Relaxed surfaces of CuGaBeSe3 (C2221)

Miller indices refer to the conventional cell with roughly a = 16.2 Å, b = 5.5 Å, c = 5.5 Å. A slab's termination, or an adsorbate's site, needn't be the most stable one. Unless it was free, the lattice is the bulk crystal's, which may come from another functional.

A (310) slab with H added as an adsorbate (Be4Cu4Ga4HSe12, net moment 0.8 μB), relaxed in r2SCAN with the first 12 atoms held:
25
Lattice="5.4343 0 0 0 11.5708 0 0 0 20.1172" pbc="T T F"
Se 1.124 6.507 5.58
Se 1.382 10.533 5.723
Se 1.463 3.004 5.915
Cu 0.374 0.985 6.387
Ga 0.308 8.521 6.425
Be 0.275 4.692 6.462
Cu 2.434 6.693 7.59
Be 2.592 2.873 7.776
Se 3.957 4.749 7.807
Ga 2.621 10.721 7.792
Se 4.024 1.084 7.912
Se 3.899 8.62 7.923
Se 1.274 2.793 9.713
Se 1.255 6.774 9.7
Be 5.324 0.959 9.822
Se 1.233 10.65 9.799
Ga 5.284 4.823 9.871
Cu 5.234 8.679 9.971
Be 2.986 10.578 11.152
Cu 3.04 2.862 11.268
Se 4.074 0.807 11.613
Ga 2.505 6.836 11.816
Se 4.036 4.87 11.895
Se 3.886 8.807 11.927
H 1.525 6.639 12.994

A (310) slab with H added as an adsorbate (Be4Cu4Ga4HSe12, net moment 1 μB), relaxed in r2SCAN with the first 12 atoms held:
25
Lattice="5.4343 0 0 0 11.5708 0 0 0 20.1172" pbc="T T F"
Se 1.124 6.507 5.58
Se 1.382 10.533 5.723
Se 1.463 3.004 5.915
Cu 0.374 0.985 6.387
Ga 0.308 8.521 6.425
Be 0.275 4.692 6.462
Cu 2.434 6.693 7.59
Be 2.592 2.873 7.776
Se 3.957 4.749 7.807
Ga 2.621 10.721 7.792
Se 4.024 1.084 7.912
Se 3.899 8.62 7.923
Se 1.294 2.779 9.708
Se 1.267 6.709 9.744
Be 5.315 1.004 9.828
Ga 5.282 4.738 9.849
Se 1.248 10.691 9.806
Cu 5.339 8.668 9.86
Be 2.984 10.816 11.127
Cu 3.062 2.81 11.252
Se 3.695 8.784 11.649
Se 4.222 0.82 11.728
Ga 2.403 6.435 11.936
Se 4.178 4.727 11.991
H 4.471 9.028 12.871

A (310) slab with H added as an adsorbate (Be4Cu4Ga4HSe12, net moment 1 μB), relaxed in HSE06+D4 with the first 12 atoms held:
25
Lattice="5.4343 0 0 0 11.5708 0 0 0 20.1172" pbc="T T F"
Se 1.124 6.507 5.58
Se 1.382 10.533 5.723
Se 1.463 3.004 5.915
Cu 0.374 0.985 6.387
Ga 0.308 8.521 6.425
Be 0.275 4.692 6.462
Cu 2.434 6.693 7.59
Be 2.592 2.873 7.776
Se 3.957 4.749 7.807
Ga 2.621 10.721 7.792
Se 4.024 1.084 7.912
Se 3.899 8.62 7.923
Se 1.263 2.789 9.67
Se 1.237 6.783 9.692
Be 5.333 0.94 9.753
Ga 5.285 4.852 9.831
Se 1.202 10.654 9.77
Cu 5.185 8.684 9.983
Be 2.931 10.542 11.102
Cu 3.017 2.873 11.238
Se 4.008 0.798 11.509
Se 4.013 4.887 11.842
Ga 2.453 6.855 11.796
Se 3.818 8.82 11.941
H 1.503 6.583 12.99
